Relaxed structures: NbSi2 on Ga2AsP(001)

The contact is strained to fit the semiconductor's face, in one or more orientations, and the learned potential PET-MAD chose the terminations. DFT then relaxed each cell, with the semiconductor's middle held.

A periodic cell with two interfaces (As30Ga54Nb34P30Si58), relaxed in r2SCAN:
206
Lattice="0 7.8615 0 -11.7912 0 0 -0.1093 2.4446 40.8616" pbc="T T T"
As -11.791 1.965 1.39
As -7.861 1.965 1.39
As -3.93 1.965 1.39
As -11.791 5.896 1.39
As -7.861 5.896 1.39
As -3.93 5.896 1.39
Ga -9.826 1.965 2.83
Ga -5.896 1.965 2.83
Ga -1.965 1.965 2.83
Ga -9.826 5.896 2.83
Ga -5.896 5.896 2.83
Ga -1.965 5.896 2.83
P -9.826 3.931 4.172
P -5.896 3.931 4.172
P -1.965 3.931 4.172
P -9.826 7.862 4.172
P -5.896 7.862 4.172
P -1.965 7.862 4.172
Ga -11.791 3.931 5.513
Ga -7.861 3.931 5.513
Ga -3.93 3.931 5.513
Ga -11.791 7.861 5.513
Ga -7.861 7.862 5.513
Ga -3.93 7.862 5.513
As -11.804 1.957 6.943
As -11.783 5.904 6.942
As -3.918 5.902 6.95
As -7.873 1.959 6.951
As -3.919 1.956 6.96
As -7.874 5.905 6.958
Ga -5.9 1.928 8.375
Ga -1.95 1.935 8.415
Ga -9.852 1.966 8.383
Ga -9.845 5.925 8.411
Ga -5.892 5.938 8.371
Ga -1.942 5.894 8.384
P -5.897 3.936 9.617
P -9.874 3.933 9.721
P -1.926 3.929 9.726
P -1.975 7.823 9.774
P -9.821 7.896 9.77
P -5.897 7.861 9.783
Ga -3.951 3.887 10.944
Ga -7.85 3.989 10.934
Ga -11.792 7.853 11.096
Ga -11.793 3.923 11.154
Ga -3.93 7.839 11.165
Ga -7.867 7.893 11.162
As -3.823 2.031 12.475
As -7.684 2.127 12.492
As -7.984 5.837 12.479
As -4.107 5.752 12.514
As -0.165 1.88 12.752
As -11.628 5.961 12.755
Si -9.749 2.637 13.722
Si -2.039 5.182 13.726
P -5.945 7.852 14.081
Nb -5.604 2.274 14.435
Nb -6.194 5.553 14.439
Nb -2.23 2.742 14.49
Nb -9.563 5.079 14.491
Nb -1.533 7.685 14.488
Nb -10.262 7.996 14.488
Si -7.902 1.242 15.316
Si -11.791 3.911 15.251
Si -3.896 6.568 15.327
Si -7.509 3.683 15.744
Si -4.286 4.133 15.748
Si -3.546 1.047 15.874
Si -0.335 1.542 15.934
Si -11.459 6.277 15.937
Si -8.248 6.77 15.879
Nb -9.812 2.611 16.511
Nb -1.983 5.205 16.514
Nb -5.895 7.84 16.631
Si -5.624 2.465 17.136
Si -6.17 5.354 17.136
Si -2.246 2.761 17.201
Si -9.548 5.054 17.2
Si -1.678 7.673 17.194
Si -10.118 8.007 17.196
Si -11.794 3.908 17.828
Si -7.876 1.301 17.858
Si -3.918 6.515 17.865
Nb -7.549 3.719 18.614
Nb -4.246 4.098 18.617
Nb -8.173 6.729 18.636
Nb -3.618 8.948 18.639
Nb -0.323 1.495 18.65
Nb -11.473 6.321 18.65
Si -9.83 2.6 19.351
Si -1.967 5.215 19.352
Si -5.897 7.84 19.383
Si -5.549 2.368 20.057
Si -2.315 2.832 20.068
Si -9.482 4.984 20.065
Si -6.24 5.446 20.056
Si -1.613 7.602 20.076
Si -10.179 8.078 20.067
Nb -7.865 1.286 20.681
Nb -11.794 3.909 20.682
Nb -3.927 6.53 20.686
Si -0.276 1.458 21.389
Si -7.59 3.74 21.358
Si -4.202 4.071 21.364
Si -11.522 6.359 21.385
Si -8.127 6.697 21.37
Si -3.661 8.984 21.378
Si -9.831 2.6 21.992
Si -1.968 5.217 22.002
Si -5.89 7.84 21.997
Nb -5.586 2.396 22.801
Nb -2.283 2.799 22.81
Nb -9.503 5.009 22.794
Nb -6.217 5.418 22.803
Nb -1.647 7.633 22.826
Nb -10.145 8.056 22.804
Si -11.793 3.902 23.516
Si -3.934 6.525 23.508
Si -7.86 9.157 23.511
Si -7.531 3.679 24.236
Si -4.271 4.135 24.235
Si -11.459 6.293 24.201
Si -8.194 6.759 24.211
Si -3.571 8.906 24.248
Si -0.356 1.527 24.265
Nb -1.969 5.224 24.843
Nb -5.898 7.831 24.849
Nb -9.834 2.599 24.851
Si -5.643 2.413 25.509
Si -9.574 5.062 25.515
Si -6.134 5.377 25.517
Si -10.058 8.018 25.509
Si -2.239 2.784 25.552
Si -1.711 7.666 25.656
Si -11.823 3.918 26.12
Si -7.881 9.15 26.111
Si -3.901 6.516 26.204
Nb -11.417 6.36 26.896
Nb -3.69 8.974 26.944
Nb -7.498 3.724 26.999
Nb -4.29 4.047 26.967
Nb -8.212 6.719 26.964
Nb -0.226 9.379 27.016
Si -5.947 7.873 27.646
Ga -1.986 5.262 27.838
Si -9.81 2.633 27.882
P -9.724 5.025 28.225
P -6.197 5.496 28.301
P -10.099 7.99 28.272
P -5.809 2.304 28.374
P -2.194 2.684 28.359
Nb -4.152 6.461 28.999
Ga -0.159 6.443 29.569
Ga -8.007 2.402 29.672
Ga -11.854 2.537 29.676
Ga -8.144 6.263 29.747
Ga -3.996 2.484 29.994
As -4.007 4.664 31.05
As -11.872 4.496 31.108
As -4.032 8.183 31.067
As -7.97 8.29 31.113
As -0.159 8.378 31.096
As -7.94 4.322 31.207
Ga -2.084 4.442 32.542
Ga -9.964 8.341 32.542
Ga -9.933 4.395 32.595
Ga -5.922 4.428 32.57
Ga -5.979 8.329 32.553
Ga -2.104 8.347 32.573
P -9.944 2.428 33.915
P -5.985 2.443 33.894
P -2.084 2.466 33.893
P -9.936 6.379 33.905
P -6.003 6.38 33.919
P -2.067 6.385 33.918
Ga -7.97 2.445 35.252
Ga -4.04 2.445 35.252
Ga -0.109 2.445 35.252
Ga -7.97 6.375 35.252
Ga -4.04 6.375 35.252
Ga -0.109 6.375 35.252
As -7.97 4.41 36.691
As -4.04 4.41 36.691
As -0.109 4.41 36.691
As -7.97 8.341 36.691
As -4.04 8.341 36.691
As -0.109 8.341 36.691
Ga -9.935 4.41 38.13
Ga -6.005 4.41 38.13
Ga -2.075 4.41 38.13
Ga -9.935 8.341 38.13
Ga -6.005 8.341 38.13
Ga -2.075 8.341 38.13
P -9.935 2.445 39.472
P -6.005 2.445 39.472
P -2.075 2.445 39.472
P -9.935 6.375 39.472
P -6.005 6.375 39.472
P -2.075 6.375 39.472
Ga -7.97 2.445 40.813
Ga -4.04 2.445 40.813
Ga -0.109 2.445 40.813
Ga -7.97 6.375 40.813
Ga -4.04 6.375 40.813
Ga -0.109 6.375 40.813

A periodic cell with two interfaces (As30Ga54Nb33P28Si55), relaxed in r2SCAN:
200
Lattice="0 7.8615 0 -11.7912 0 0 2 -2.4746 40.041" pbc="T T T"
As -7.861 1.965 1.39
As -3.93 1.965 1.39
As 0 1.965 1.39
As -7.861 5.896 1.39
As -3.93 5.896 1.39
As 0 5.896 1.39
Ga -9.826 1.965 2.83
Ga -5.896 1.965 2.83
Ga -1.965 1.965 2.83
Ga -9.826 5.896 2.83
Ga -5.896 5.896 2.83
Ga -1.965 5.896 2.83
P -9.826 0 4.172
P -5.896 0 4.172
P -1.965 0 4.172
P -9.826 3.931 4.172
P -5.896 3.931 4.172
P -1.965 3.931 4.172
Ga -7.861 0 5.513
Ga -3.93 0 5.513
Ga 0 0 5.513
Ga -7.861 3.931 5.513
Ga -3.93 3.931 5.513
Ga 0 3.931 5.513
As -7.857 1.962 6.941
As -3.938 1.968 6.941
As -0.002 1.965 6.926
As -7.881 5.9 6.967
As -3.914 5.89 6.968
As -0.001 5.895 6.974
Ga -1.965 1.954 8.35
Ga -9.83 1.969 8.351
Ga -5.898 1.962 8.382
Ga -9.84 5.922 8.443
Ga -5.898 5.892 8.377
Ga -1.955 5.861 8.441
P -5.875 -0.005 9.729
P -1.953 0.026 9.712
P -9.844 3.894 9.716
P -5.922 3.927 9.731
P -9.854 0.073 9.758
P -1.94 3.847 9.757
Ga -7.84 0.171 11.035
Ga -3.954 3.752 11.031
Ga -3.9 -0.004 11.056
Ga -0.047 0.166 11.147
Ga -7.897 3.922 11.062
Ga 0.04 3.748 11.151
As -0.008 5.888 12.345
As -3.542 5.785 12.362
As -8.26 5.998 12.367
As -3.978 1.874 12.652
As -7.824 2.039 12.663
As -0.007 1.953 12.862
Nb -6.304 0.503 14.286
Nb -9.57 0.9 14.332
Nb -2.239 2.985 14.333
Nb -5.513 3.374 14.284
Si -7.039 5.568 14.281
Nb -10.135 5.775 14.309
Nb -1.676 5.97 14.308
Si -4.773 6.175 14.279
Si -2.001 0.577 15.196
Si -9.812 3.307 15.196
Si -8.168 -0.763 15.731
Si 0.226 -0.494 15.656
Si -4.21 1.746 15.728
Si -7.607 2.134 15.729
Si -0.244 4.375 15.655
Si -3.647 4.643 15.73
Nb -0.009 1.94 16.419
Nb -3.905 -0.685 16.494
Nb -7.909 4.569 16.494
Si -6.255 0.364 16.985
Si -9.509 0.88 17.045
Si -2.302 3.002 17.042
Si -5.561 3.516 16.983
Si -10.223 5.651 17.015
Si -1.592 6.09 17.012
Si -1.975 0.619 17.754
Si -9.837 3.261 17.752
Si -5.907 5.87 17.774
Nb -3.61 4.771 18.45
Nb -8.204 -0.898 18.451
Nb 0.312 -0.465 18.466
Nb -4.269 1.754 18.456
Nb -7.545 2.129 18.457
Nb -0.335 4.345 18.465
Si -3.94 -0.673 19.27
Si -0.008 1.94 19.29
Si -7.877 4.55 19.276
Si -6.173 0.463 19.893
Si -9.562 0.799 19.895
Si -2.248 3.08 19.899
Si -5.644 3.417 19.893
Si -10.119 5.702 19.898
Si -1.697 6.036 19.899
Nb -1.974 0.628 20.594
Nb -9.837 3.248 20.605
Nb -5.911 5.871 20.578
Si -8.226 -0.919 21.204
Si 0.34 -0.442 21.209
Si -4.29 1.706 21.201
Si -7.526 2.171 21.203
Si -0.357 4.324 21.205
Si -3.594 4.797 21.201
Si -3.943 -0.68 21.911
Si -0.012 1.94 21.927
Si -7.872 4.56 21.921
Nb -6.228 0.427 22.63
Nb -9.52 0.84 22.631
Nb -2.288 3.049 22.638
Nb -5.595 3.447 22.632
Nb -10.159 5.662 22.629
Nb -1.657 6.078 22.625
Si -1.966 0.632 23.423
Si -5.917 5.867 23.4
Si -9.837 3.25 23.457
Si -8.166 -0.838 24.093
Si 0.289 -0.512 24.092
Si -4.22 1.777 24.057
Si -7.591 2.108 24.074
Si -0.295 4.391 24.08
Si -3.662 4.718 24.066
Nb -3.951 -0.681 24.726
Nb -0.011 1.934 24.787
Nb -7.872 4.566 24.789
Si -6.304 0.384 25.426
Si -9.471 0.9 25.403
Si -2.342 3.015 25.413
Si -5.532 3.48 25.39
Si -10.206 5.605 25.388
Si -1.588 6.122 25.395
Si -1.948 0.602 26.018
Si -5.933 5.884 25.982
Si -9.844 3.257 26.099
Nb -7.558 2.195 26.729
Nb -0.337 4.345 26.742
Nb -8.259 -0.89 26.777
Nb 0.367 -0.489 26.779
Nb -4.252 1.648 26.76
Nb -3.626 4.861 26.755
P -3.838 -0.66 27.358
P 0.031 1.927 27.481
P -7.888 4.589 27.482
P -3.955 3.221 28.522
Ga -9.406 1.459 28.624
Ga -10.197 5.202 28.597
Ga -5.795 5.343 28.7
Ga -2.015 1.545 28.781
Ga -6.183 1.546 28.922
Ga -1.633 5.374 28.854
As -9.791 -0.588 30.064
As -5.87 -0.52 30.226
As -1.924 -0.474 30.239
As -9.804 3.356 30.238
As -5.891 3.504 30.454
As -1.883 3.455 30.458
Ga -7.853 -0.557 31.656
Ga -3.901 -0.507 31.701
Ga 0.068 -0.5 31.659
Ga 0.121 3.368 31.804
Ga -7.927 3.458 31.787
Ga -3.886 3.451 31.846
P -7.845 1.429 33.05
P -3.9 1.437 33.096
P 0.06 1.407 33.102
P -7.85 5.411 33.104
P -3.891 5.433 33.117
P 0.054 5.397 33.063
Ga -9.791 1.456 34.431
Ga -5.861 1.456 34.431
Ga -1.93 1.456 34.431
Ga -9.791 5.387 34.431
Ga -5.861 5.387 34.431
Ga -1.93 5.387 34.431
As -9.791 -0.509 35.87
As -5.861 -0.509 35.87
As -1.93 -0.509 35.87
As -9.791 3.422 35.87
As -5.861 3.422 35.87
As -1.93 3.422 35.87
Ga -7.826 -0.509 37.31
Ga -3.896 -0.509 37.31
Ga 0.035 -0.509 37.31
Ga -7.826 3.422 37.31
Ga -3.896 3.422 37.31
Ga 0.035 3.422 37.31
P -7.826 1.456 38.651
P -3.896 1.456 38.651
P 0.035 1.456 38.651
P -7.826 5.387 38.651
P -3.896 5.387 38.651
P 0.035 5.387 38.651
Ga -9.791 1.456 39.992
Ga -5.861 1.456 39.992
Ga -1.93 1.456 39.992
Ga -9.791 5.387 39.992
Ga -5.861 5.387 39.992
Ga -1.93 5.387 39.992
